Relaxed point defects in Ba3Te2O9 (P63/mmc)

Each is one defect in a periodic cell, named by the atoms that it adds and removes. Nearby atoms may have rearranged, and its site needn't be the most stable one. Unless it was free, the lattice is the bulk crystal's, which may come from another functional.

Ru in place of one Te atom (Ba18O54RuTe11, charge -2, atomic moments summing to 1.9 μB), loosely relaxed in r2SCAN:
84
Lattice="8.8189 5.0916 0 0 10.1832 0 0 0 14.3589" pbc="T T T"
Ba 2.725 1.619 0.993
Ba 6.087 6.677 0.974
Ba 8.786 12.127 1.012
O 7.312 4.291 1.233
O 8.78 6.791 1.208
O 1.504 4.247 1.325
O 4.374 4.293 1.315
O 2.884 6.769 1.329
O 7.294 9.342 1.316
O 1.47 9.366 1.284
O 4.406 9.395 1.324
O 5.899 11.852 1.328
Te 2.93 5.103 2.147
Te 5.868 10.187 2.147
Ru 0.022 10.165 2.178
Ba 5.957 3.443 3.542
Ba 8.818 8.38 3.534
O 2.953 3.643 3.592
O 1.672 5.804 3.607
O 4.187 5.834 3.593
Ba 2.877 8.524 3.573
O 5.86 8.729 3.591
O 4.628 10.922 3.606
O 7.141 10.893 3.595
O 7.534 5.828 3.661
O 1.326 10.943 3.684
O 8.818 13.733 3.676
Te 2.943 5.085 5.026
Te 0.018 10.164 4.98
Te 5.885 10.177 5.026
O 0.005 1.631 5.908
O 1.517 4.236 5.869
O 4.394 4.267 5.859
O 2.932 6.743 5.873
O 1.442 9.341 5.918
O 7.317 9.327 5.859
O 4.443 9.357 5.87
O 5.904 11.836 5.872
O 7.401 14.443 5.907
Ba 0.005 6.834 6.206
Ba 5.939 6.751 6.215
Ba 2.896 11.845 6.207
Ba 0.007 3.388 8.012
Ba 2.946 8.477 8.022
Ba 5.885 13.568 8.014
O 2.94 3.422 8.48
O 1.504 5.921 8.478
O 4.388 5.91 8.477
O 7.377 5.919 8.487
O 0.006 8.505 8.486
O 5.892 8.514 8.48
O 1.453 11.008 8.484
O 4.44 11.005 8.477
O 7.323 11.011 8.477
Te 2.943 5.086 9.314
Te 0.006 10.176 9.308
Te 5.883 10.179 9.314
O 0.01 1.444 10.74
O 1.26 9.451 10.75
O 7.571 14.539 10.744
O 1.681 4.37 10.754
O 4.192 4.36 10.76
O 2.948 6.541 10.751
Ba 0.001 6.791 10.775
Ba 5.887 6.783 10.769
O 4.628 9.451 10.754
O 7.139 9.463 10.76
O 5.875 11.633 10.751
Ba 2.935 11.875 10.773
Te 2.935 5.093 12.211
Te 0.002 10.182 12.203
Te 5.878 10.188 12.211
O 2.924 3.432 13.044
O 1.502 5.941 13.037
O 4.379 5.921 13.04
O 7.36 5.93 12.977
O 0.007 8.515 13.023
O 5.881 8.524 13.042
O 1.453 11.011 13.011
O 4.428 11.008 13.036
O 7.309 11.031 13.044
Ba 2.98 8.466 13.546
Ba 5.847 3.392 13.56
Ba 8.808 8.516 13.558

Ru in place of one Te atom (Ba18O54RuTe11, atomic moments summing to 1.8 μB), loosely relaxed in r2SCAN:
84
Lattice="8.8189 5.0916 0 0 10.1832 0 0 0 14.3589" pbc="T T T"
Ba 2.934 1.702 0.937
Ba 5.885 6.77 0.914
Ba 8.798 11.896 0.931
O 7.371 4.351 1.241
O 1.496 4.229 1.306
O 4.374 4.268 1.294
O 8.705 6.71 1.26
O 2.894 6.755 1.3
O 7.303 9.338 1.295
O 1.373 9.358 1.337
O 4.409 9.381 1.303
O 5.894 11.852 1.303
Te 2.929 5.089 2.135
Ru 8.809 5.109 2.09
Te 5.873 10.183 2.135
O 1.284 0.746 3.578
Ba 0.002 3.356 3.599
O 2.948 3.639 3.576
O 1.677 5.806 3.581
O 4.191 5.824 3.566
O 7.568 5.805 3.585
Ba 2.918 8.498 3.606
O 5.869 8.729 3.571
O 4.629 10.915 3.581
O 7.141 10.897 3.571
Ba 5.918 13.597 3.589
O 8.806 13.807 3.572
Te 2.946 5.088 5.018
Te 0.022 10.177 4.964
Te 5.886 10.181 5.019
O 4.396 4.266 5.848
O 1.45 9.347 5.849
O 7.323 9.34 5.849
O 0.013 1.643 5.858
O 1.514 4.25 5.86
O 2.944 6.75 5.856
O 4.447 9.353 5.859
O 5.898 11.842 5.857
O 7.41 14.447 5.859
Ba 0.007 6.811 6.277
Ba 5.915 6.769 6.289
Ba 2.927 11.865 6.272
Ba 0.011 3.391 8.036
Ba 2.949 8.482 8.038
Ba 5.889 13.573 8.034
O 2.948 3.424 8.488
O 1.506 5.92 8.486
O 4.388 5.917 8.489
O 7.392 5.92 8.531
O 0.017 8.518 8.528
O 5.889 8.517 8.488
O 1.451 11.006 8.528
O 4.446 11.013 8.486
O 7.327 11.011 8.489
Te 2.945 5.088 9.321
Te 5.885 10.181 9.32
Te 0.012 10.179 9.367
O 0.016 1.447 10.818
O 1.685 4.362 10.766
O 4.197 4.364 10.774
O 2.941 6.539 10.769
Ba 0.003 6.788 10.773
Ba 5.885 6.785 10.771
O 1.267 9.457 10.829
O 4.624 9.457 10.766
O 7.136 9.457 10.775
O 5.883 11.633 10.768
Ba 2.943 11.878 10.774
O 7.574 14.541 10.812
Te 2.935 5.088 12.212
Te 5.875 10.186 12.212
Te 0.001 10.181 12.26
O 2.937 3.426 13.049
O 1.491 5.918 13.044
O 4.371 5.927 13.05
O 5.866 8.522 13.048
O 4.434 11.019 13.045
O 7.368 5.927 13.067
O 0.002 8.523 13.11
O 1.429 11.006 13.132
O 7.317 11.012 13.05
Ba 5.849 3.385 13.437
Ba 2.977 8.459 13.433
Ba 8.806 8.524 13.434

Ru in place of one Te atom (Ba18O54RuTe11, charge +2), loosely relaxed in r2SCAN:
84
Lattice="8.8189 5.0916 0 0 10.1832 0 0 0 14.3589" pbc="T T T"
Ba 3.073 1.773 0.877
Ba 5.745 6.863 0.879
Ba 8.817 11.731 0.882
O 0.004 1.538 1.195
O 7.489 14.489 1.237
O 1.515 4.217 1.285
O 4.407 4.287 1.288
O 2.902 6.759 1.285
O 7.307 9.312 1.288
O 1.339 9.402 1.263
O 4.414 9.38 1.286
O 5.921 11.851 1.285
Ru 8.814 5.106 2.023
Te 2.94 5.089 2.128
Te 5.88 10.182 2.128
O 7.586 5.809 3.437
O 1.231 0.719 3.457
O 8.815 13.85 3.483
Ba 0.002 3.427 3.617
O 2.95 3.638 3.564
O 1.678 5.806 3.562
O 4.193 5.826 3.564
Ba 2.96 8.472 3.617
O 5.869 8.729 3.564
O 4.628 10.917 3.563
O 7.142 10.899 3.563
Ba 5.857 13.56 3.617
Te 0.004 10.174 4.936
Te 2.94 5.091 5.016
Te 5.879 10.182 5.016
O 1.497 4.26 5.848
O 4.381 4.259 5.848
O 7.377 4.28 5.78
O 8.812 6.745 5.766
O 2.937 6.755 5.848
O 1.439 9.363 5.788
O 4.437 9.353 5.85
O 7.322 9.351 5.847
O 5.881 11.848 5.847
Ba 0.001 6.773 6.323
Ba 5.867 6.794 6.324
Ba 2.953 11.886 6.324
Ba 0 3.394 8.048
Ba 5.879 3.395 8.05
Ba 2.94 8.486 8.051
O 2.95 3.427 8.479
O 1.491 5.914 8.482
O 4.376 5.932 8.48
O 5.87 8.519 8.48
O 4.443 11.025 8.482
O 7.327 11.006 8.479
O 1.428 0.828 8.588
O 7.389 5.919 8.592
O 8.818 13.625 8.586
Te 2.94 5.091 9.308
Te 5.88 10.183 9.308
Te 0 0 9.438
O 1.687 4.355 10.76
O 4.203 4.373 10.759
O 2.931 6.543 10.76
Ba 0.001 6.765 10.759
Ba 5.86 6.799 10.759
O 7.133 9.447 10.759
O 4.617 9.464 10.759
O 5.891 11.635 10.76
Ba 2.96 11.891 10.758
O 0.002 1.449 10.93
O 1.257 9.457 10.925
O 7.564 14.548 10.927
Te 2.941 5.09 12.193
Te 5.88 10.181 12.193
Te 0.002 10.179 12.34
O 2.959 3.427 13.029
O 1.493 5.908 13.03
O 4.373 5.935 13.031
O 5.864 8.518 13.03
O 4.448 11.027 13.03
O 7.329 10.998 13.031
O 7.398 5.906 13.241
O 0.004 8.536 13.237
O 1.426 10.997 13.241
Ba 0.001 3.444 13.298
Ba 2.98 8.461 13.312
Ba 5.84 13.552 13.305

Ru in place of one Te atom (Ba18O54RuTe11, charge -3, atomic moments summing to 2.8 μB), loosely relaxed in r2SCAN:
84
Lattice="8.8189 5.0916 0 0 10.1832 0 0 0 14.3589" pbc="T T T"
Ba 5.985 6.728 0.976
Ba 2.839 11.812 0.974
Ba 8.813 12.002 0.981
O 1.513 4.227 1.327
O 4.39 4.277 1.325
O 8.813 6.741 1.271
O 2.906 6.75 1.322
O 7.315 9.319 1.335
O 1.429 9.357 1.271
O 4.406 9.373 1.338
O 5.902 11.859 1.334
O 7.387 14.443 1.274
Ru 8.817 5.09 2.143
Te 5.877 10.182 2.142
Te 2.938 5.088 2.156
O 1.286 0.747 3.622
O 2.951 3.639 3.593
O 1.676 5.803 3.589
O 4.189 5.826 3.586
O 7.527 5.831 3.626
Ba 8.813 8.422 3.599
Ba 2.889 8.52 3.597
O 0.003 8.692 3.626
O 5.862 8.729 3.563
O 4.628 10.922 3.567
O 7.144 10.897 3.561
Ba 5.935 13.603 3.598
Te 2.94 5.091 5.04
Te 0.001 10.182 4.984
Te 5.879 10.183 5.016
O 7.331 9.326 5.789
O 4.411 9.358 5.794
O 5.897 11.868 5.793
O 1.505 4.256 5.871
O 4.386 4.268 5.866
O 8.811 6.739 5.882
O 2.934 6.754 5.865
O 1.435 9.367 5.88
O 7.399 14.442 5.886
Ba 2.894 1.678 6.314
Ba 0.009 6.839 6.314
Ba 5.921 6.755 6.315
Ba 3.034 8.534 8.124
Ba 8.735 8.54 8.126
Ba 5.876 13.471 8.127
O 5.875 8.54 8.26
O 4.458 11.007 8.27
O 7.302 11.008 8.261
O 2.955 3.431 8.514
O 1.497 5.914 8.519
O 4.374 5.934 8.518
O 7.391 5.942 8.535
O 1.454 10.997 8.533
O 8.802 13.61 8.534
Te 5.883 10.181 9.247
Te 2.941 5.091 9.35
Te 0.003 10.182 9.362
O 7.297 9.364 10.35
O 4.477 9.367 10.366
O 5.885 11.805 10.368
Ba 5.886 6.918 10.746
Ba 3.052 11.809 10.744
Ba 8.704 11.818 10.746
O 0.02 1.447 10.805
O 1.691 4.357 10.791
O 4.201 4.373 10.793
O 7.558 4.38 10.803
O 2.933 6.539 10.797
O 1.249 9.444 10.806
Te 2.94 5.089 12.23
Te 0.001 10.182 12.242
Te 5.883 10.179 12.436
O 2.943 3.428 13.069
O 1.498 5.913 13.07
O 4.375 5.92 13.075
O 7.381 5.934 13.067
O 1.448 11.005 13.072
O 8.806 13.608 13.07
O 4.377 11.051 13.243
O 5.863 8.443 13.262
O 7.383 11.053 13.263
Ba 0.011 3.428 13.5
Ba 5.847 3.38 13.494
Ba 2.966 8.457 13.493

Ru in place of one Te atom (Ba18O54RuTe11, charge -1, atomic moments summing to 2.8 μB), loosely relaxed in r2SCAN:
84
Lattice="8.8189 5.0916 0 0 10.1832 0 0 0 14.3589" pbc="T T T"
Ba 2.825 1.632 0.952
Ba 5.997 6.72 0.959
Ba 8.817 12.012 0.955
O 1.513 4.226 1.312
O 4.393 4.29 1.309
O 7.384 4.268 1.266
O 8.816 6.748 1.267
O 2.893 6.756 1.313
O 7.301 9.325 1.31
O 1.427 9.361 1.264
O 4.414 9.391 1.311
O 5.915 11.851 1.313
Te 2.936 5.092 2.139
Ru 8.817 5.093 2.138
Te 5.877 10.185 2.139
O 1.291 0.746 3.632
Ba 5.929 3.423 3.577
O 2.955 3.641 3.584
O 1.674 5.8 3.589
O 4.185 5.831 3.581
O 7.525 5.838 3.633
Ba 8.818 8.427 3.577
Ba 2.889 8.514 3.577
O 5.86 8.733 3.581
O 4.632 10.924 3.589
O 7.142 10.894 3.585
O 8.818 13.782 3.628
Te 2.94 5.09 5.024
Te 0 10.182 4.977
Te 5.88 10.182 5.024
O 0 1.647 5.885
O 1.512 4.242 5.864
O 4.39 4.273 5.856
O 2.926 6.751 5.862
O 7.312 9.333 5.856
O 1.43 9.354 5.879
O 4.434 9.363 5.861
O 5.899 11.842 5.864
O 7.391 14.446 5.883
Ba 0.002 6.83 6.245
Ba 5.918 6.765 6.25
Ba 2.903 11.855 6.245
Ba 0.003 3.394 8.03
Ba 2.942 8.482 8.031
Ba 5.879 13.572 8.03
O 2.94 3.424 8.483
O 1.503 5.923 8.484
O 4.385 5.915 8.482
O 7.377 5.921 8.504
O 0.002 8.516 8.502
O 5.886 8.516 8.484
O 1.443 11.011 8.5
O 4.439 11.008 8.484
O 7.321 11.011 8.482
Te 2.943 5.088 9.318
Te 0.001 10.181 9.337
Te 5.882 10.179 9.318
O 0.003 1.448 10.776
O 1.684 4.366 10.761
O 4.196 4.36 10.764
O 2.947 6.54 10.761
Ba 0.002 6.794 10.772
Ba 5.888 6.782 10.773
O 1.258 9.455 10.778
O 4.627 9.451 10.762
O 7.14 9.459 10.765
O 5.878 11.631 10.76
Ba 2.934 11.873 10.771
O 7.564 14.546 10.778
Te 2.941 5.09 12.209
Te 0.002 10.181 12.226
Te 5.88 10.182 12.209
O 2.937 3.428 13.046
O 1.501 5.924 13.041
O 4.38 5.92 13.047
O 7.375 5.924 13.047
O 0.002 8.514 13.05
O 5.881 8.521 13.047
O 1.446 11.015 13.049
O 4.439 11.013 13.041
O 7.318 11.016 13.046
Ba 5.841 3.372 13.496
Ba 2.979 8.462 13.497
Ba 8.818 8.531 13.497

Ru in place of one Te atom (Ba18O54RuTe11, charge +1, atomic moments summing to 0.9 μB), loosely relaxed in r2SCAN:
84
Lattice="8.8189 5.0916 0 0 10.1832 0 0 0 14.3589" pbc="T T T"
Ba 3.016 1.756 0.9
Ba 5.817 6.816 0.897
Ba 8.8 11.786 0.9
O 7.425 4.345 1.224
O 1.501 4.225 1.299
O 4.386 4.278 1.291
O 8.696 6.677 1.333
O 2.894 6.759 1.293
O 1.319 9.311 1.311
O 7.296 9.332 1.287
O 4.397 9.386 1.299
O 5.895 11.855 1.296
Te 2.932 5.093 2.134
Ru 0.01 10.164 2.061
Te 5.868 10.185 2.134
O 1.256 0.738 3.504
O 7.571 5.784 3.536
O 8.801 13.827 3.526
Ba -0.001 3.385 3.614
O 2.95 3.641 3.571
O 1.675 5.807 3.576
O 4.189 5.829 3.564
Ba 2.946 8.48 3.624
O 5.864 8.731 3.566
O 4.625 10.918 3.579
O 7.139 10.898 3.565
Ba 5.891 13.582 3.611
Te 2.943 5.09 5.019
Te 0.007 10.18 4.953
Te 5.884 10.183 5.019
O 0.01 1.651 5.819
O 4.391 4.266 5.848
O 7.324 9.344 5.848
O 1.448 9.357 5.809
O 7.406 14.444 5.838
O 1.51 4.252 5.859
O 2.942 6.753 5.855
O 4.446 9.353 5.859
O 5.895 11.844 5.857
Ba 0.005 6.791 6.312
Ba 5.894 6.78 6.315
Ba 2.943 11.878 6.302
Ba 0.01 3.392 8.045
Ba 2.949 8.485 8.045
Ba 5.887 13.575 8.044
O 2.954 3.426 8.489
O 1.504 5.919 8.489
O 4.387 5.924 8.491
O 5.886 8.518 8.49
O 4.45 11.018 8.488
O 7.332 11.008 8.492
O 7.397 5.919 8.557
O 0.02 8.525 8.559
O 1.448 11.003 8.555
Te 2.946 5.09 9.32
Te 5.886 10.181 9.321
Te 0.012 10.181 9.402
O 1.688 4.358 10.766
O 4.204 4.369 10.774
O 2.938 6.543 10.77
Ba 0.004 6.779 10.773
Ba 5.88 6.791 10.772
O 4.622 9.461 10.767
O 7.138 9.451 10.775
O 5.89 11.635 10.768
Ba 2.953 11.885 10.772
O 0.018 1.451 10.861
O 1.268 9.458 10.881
O 7.574 14.546 10.86
Te 2.938 5.089 12.205
Te 5.879 10.185 12.205
Te 0.003 0.004 12.299
O 2.948 3.428 13.044
O 1.49 5.91 13.039
O 4.369 5.933 13.046
O 5.86 8.524 13.045
O 4.443 11.027 13.039
O 7.324 11.004 13.046
O 7.379 5.938 13.126
O 1.42 0.829 13.191
O 8.814 13.627 13.171
Ba 5.856 3.385 13.368
Ba 2.978 8.459 13.362
Ba 8.81 8.518 13.373
